Relaxed structures: P-43n Ag3PO4(110) on P-4m2 InGaAs2(100) [zincblende (110)]

1 cell of Ag3PO4(110) on 2 of InGaAs2(100), with [001] along [001]; the film is strained by −0.9% and −2.4% in the plane and +2.8% along its normal. The learned potential PET-MAD placed the film on the substrate, for up to three pairs of terminations. DFT then relaxed up to 6 Å on each side of the interface, with the rest of the substrate held and the rest of the film rigid, and the same atoms of each slab alone.

The strained slab of P-43n Ag3PO4(110) alone (36 Ag, 48 O and 12 P atoms), relaxed in r2SCAN+rVV10:
96
Lattice="0 5.929 0 -8.2574 0 0 0 0 38.4" pbc="T T F"
Ag -3.398 5.686 6.805
O -1.956 1.663 7.052
O -5.693 5.138 7.123
Ag -6.591 3.137 7.457
Ag -0.812 5.791 7.663
O -0.64 3.661 7.894
O -7.112 1.087 8.115
P -1.891 2.771 8.119
O -3.152 3.663 8.1
P -5.941 0.107 8.35
O -4.679 0.932 8.683
O -1.766 2.106 9.541
Ag -4.765 3.179 9.605
O -6.261 5.121 9.585
Ag -2.986 5.829 9.655
Ag -7.989 1.94 10.402
Ag -8.216 4.867 10.408
O -5.961 2.114 11.389
O -1.892 5.031 11.423
Ag -2.76 2.873 11.556
Ag -5.107 5.882 11.595
O -7.252 3.887 12.649
P -1.863 0.027 12.681
O -3.125 0.924 12.71
O -0.597 0.916 12.654
P -5.989 2.991 12.678
O -4.723 3.88 12.705
Ag -0.841 2.95 13.809
Ag -6.989 5.914 13.796
O -6.012 2.102 13.944
O -1.838 5.064 13.945
Ag -3.926 1.482 14.858
Ag -3.929 4.451 14.854
O -1.836 2.101 15.762
O -6.015 5.067 15.764
Ag -6.983 2.95 15.917
Ag -0.85 5.914 15.905
P -5.992 0.027 17.031
O -4.726 0.916 17.003
P -1.86 2.991 17.027
O -3.123 3.887 16.998
O -7.254 0.924 17.06
O -0.595 3.88 17.055
Ag -2.861 5.914 18.145
Ag -4.97 2.95 18.159
O -1.883 2.102 18.294
O -5.966 5.064 18.295
Ag -8.055 1.482 19.207
Ag -8.058 4.451 19.204
O -5.965 2.101 20.111
O -1.886 5.067 20.113
Ag -2.854 2.95 20.266
Ag -4.979 5.914 20.254
O -7.252 3.887 21.348
P -1.863 0.027 21.38
O -3.125 0.924 21.409
O -0.597 0.916 21.353
P -5.989 2.991 21.377
O -4.723 3.88 21.404
Ag -0.841 2.95 22.508
Ag -6.989 5.914 22.495
O -6.012 2.102 22.643
O -1.838 5.064 22.644
Ag -3.926 1.482 23.557
Ag -3.929 4.451 23.553
O -1.836 2.101 24.46
O -6.015 5.067 24.463
Ag -6.983 2.95 24.616
Ag -0.85 5.914 24.604
P -5.992 0.027 25.73
O -4.726 0.916 25.702
P -1.86 2.991 25.726
O -3.123 3.887 25.697
O -7.254 0.924 25.758
O -0.595 3.88 25.754
Ag -5.126 2.921 26.798
Ag -2.753 5.841 26.852
O -1.888 2.071 26.987
O -5.964 5.082 27.019
Ag -8.213 1.918 28.012
Ag -7.987 4.926 28.005
Ag -3.017 2.893 28.722
Ag -4.757 0.246 28.794
O -6.246 2.192 28.825
O -1.767 5.061 28.869
O -4.679 3.932 29.757
P -5.934 3.09 30.074
O -3.143 0.689 30.321
O -7.11 4.06 30.318
P -1.878 5.728 30.293
O -0.627 0.695 30.491
Ag -0.802 2.826 30.767
Ag -6.568 0.177 30.942
O -5.686 2.167 31.284
O -1.942 4.619 31.359
Ag -3.392 2.687 31.569

The interface (36 Ag, 24 As, 12 Ga, 12 In, 48 O and 12 P atoms), relaxed in r2SCAN+rVV10:
144
Lattice="0 5.929 0 -8.2574 0 0 0 0 64" pbc="T T F"
As -4.133 1.472 7.157
As -0.004 1.472 7.157
Ga -6.197 2.571 7.925
Ga -2.068 2.571 7.925
In -8.256 0.029 9.391
In -4.128 0.029 9.391
As -6.194 4.346 9.586
As -2.065 4.346 9.586
As -8.255 1.565 11.562
As -4.127 1.565 11.562
Ga -6.191 2.944 11.628
Ga -2.063 2.944 11.628
In -4.129 0 13.663
In 0 0 13.663
As -6.193 4.327 13.663
As -2.064 4.327 13.663
As -4.129 1.602 15.727
As 0 1.602 15.727
Ga -6.193 2.965 15.727
Ga -2.064 2.965 15.727
In -4.129 0 17.792
In 0 0 17.792
As -6.193 4.327 17.792
As -2.064 4.327 17.792
As -4.129 1.602 19.856
As 0 1.602 19.856
Ga -6.193 2.965 19.856
Ga -2.064 2.965 19.856
In -4.129 0 21.921
In 0 0 21.921
As -6.193 4.327 21.921
As -2.064 4.327 21.921
As -4.129 1.602 23.985
As 0 1.602 23.985
Ga -6.193 2.965 23.985
Ga -2.064 2.965 23.985
As -6.184 4.356 26.011
As -2.058 4.353 26.009
In -8.253 0.036 26.099
In -4.117 0.027 26.08
Ga -6.172 2.995 28.047
Ga -2.062 3.053 28.087
As -4.107 1.626 28.182
As -0.005 1.669 28.174
As -6.232 4.218 30.135
In -4.132 5.731 30.064
In -8.203 5.878 30.144
As -1.998 4.296 30.178
Ag -2.053 2.416 31.735
Ag -7.297 3.03 32.037
O -7.789 0.069 32.264
O -4.579 2.017 32.438
Ag -5.338 0.022 32.789
O -1.842 0.683 33.087
P -0.355 0.585 33.477
O -3.155 3.794 33.532
P -4.453 2.968 33.655
O -5.654 3.957 33.698
O -8.053 1.98 33.849
O -0.201 5.554 34.679
Ag -3.238 0.01 34.774
Ag -1.438 3.438 34.874
O -4.443 2.135 34.968
Ag -6.512 5.055 35.708
Ag -6.558 2.039 35.754
O -0.382 2.452 36.671
O -4.446 5.402 36.67
Ag -1.232 0.297 36.829
Ag -3.53 3.277 36.841
P -4.455 0.378 37.938
O -5.718 1.274 37.909
P -0.329 3.342 37.941
O -7.321 4.231 37.914
O -3.19 1.267 37.965
O -1.592 4.239 37.97
Ag -7.565 0.336 39.069
Ag -5.455 3.301 39.056
O -0.304 2.45 39.206
O -4.478 5.417 39.204
Ag -2.395 1.837 40.114
Ag -2.393 4.797 40.118
O -4.481 2.453 41.024
O -0.302 5.416 41.022
Ag -5.449 0.336 41.177
Ag -7.574 3.3 41.165
P -0.327 0.378 42.287
O -7.318 1.267 42.315
O -1.589 1.274 42.258
P -4.458 3.342 42.291
O -5.72 4.239 42.32
O -3.192 4.231 42.264
Ag -3.436 0.336 43.419
Ag -1.327 3.301 43.405
O -4.433 2.45 43.555
O -0.349 5.417 43.554
Ag -6.524 1.837 44.464
Ag -6.521 4.797 44.467
O -0.352 2.453 45.374
O -4.431 5.416 45.371
Ag -1.32 0.336 45.526
Ag -3.445 3.3 45.514
P -4.455 0.378 46.637
O -5.718 1.274 46.608
P -0.329 3.342 46.64
O -7.321 4.231 46.613
O -3.19 1.267 46.664
O -1.592 4.239 46.669
Ag -7.565 0.336 47.768
Ag -5.455 3.301 47.755
O -0.304 2.45 47.904
O -4.478 5.417 47.903
Ag -2.395 1.837 48.813
Ag -2.393 4.797 48.817
O -4.481 2.453 49.723
O -0.302 5.416 49.721
Ag -5.449 0.336 49.876
Ag -7.574 3.3 49.864
P -0.327 0.378 50.986
O -7.318 1.267 51.014
O -1.589 1.274 50.957
P -4.458 3.342 50.989
O -5.72 4.239 51.018
O -3.192 4.231 50.962
Ag -3.592 0.308 52.058
Ag -1.22 3.227 52.112
O -0.354 5.386 52.247
O -4.43 2.469 52.279
Ag -6.453 2.312 53.265
Ag -6.679 5.234 53.272
Ag -1.483 0.279 53.982
O -0.233 2.447 54.129
Ag -3.223 3.561 54.054
O -4.712 5.507 54.085
O -3.145 1.318 55.017
P -4.4 0.476 55.334
O -5.576 1.447 55.578
P -0.344 3.114 55.553
O -1.609 4.004 55.581
O -7.351 4.01 55.752
Ag -7.526 0.212 56.027
Ag -5.034 3.493 56.202
O -4.153 5.482 56.544
O -0.408 2.006 56.619
Ag -1.858 0.074 56.829
